Relaxed crystal structures

Na2Ta5S12 (P31m), relaxed in r2SCAN:
{"group": "P31m", "cell": {"a": 5.901, "c": 14.233}, "sites": [["Ta", "3c", 0.334, 0, 0], ["S", "3c", 0.6669, 0, 0.1072], ["S", "3c", 0.6666, 0, 0.8927], ["Na", "1a", 0, 0, 0.2649], ["Na", "1a", 0, 0, 0.739], ["Ta", "2b", "1/3", "2/3", 0.5034], ["S", "3c", 0.6555, 0, 0.4022], ["S", "3c", 0.3478, 0, 0.6058]]}

Ag3Ta5S12 (Cm), relaxed in r2SCAN:
{"group": "Cm", "cell": {"a": 5.978, "b": 10.419, "c": 13.546, "beta": 99.24}, "sites": [["Ta", "2a", 0.6667, 0, 0], ["Ta", "4b", 0.6745, 0.3311, 0.0018], ["S", "2a", 0.0441, 0, 0.1124], ["S", "4b", 0.0476, 0.3342, 0.1145], ["S", "2a", -0.0272, 0, 0.89], ["S", "4b", -0.0401, 0.3294, 0.887], ["Ag", "2a", 0.0977, 0, 0.2961], ["Ag", "2a", 0.591, 0, 0.7667], ["Ag", "2a", 0.1103, 0, 0.5199], ["Ta", "4b", 0.2029, 0.3228, 0.498], ["S", "2a", 0.7471, 0, 0.384], ["S", "4b", 0.3187, 0.1906, 0.3799], ["S", "2a", 0.5395, 0, 0.5868], ["S", "4b", 1.0252, 0.1932, 0.6205]]}
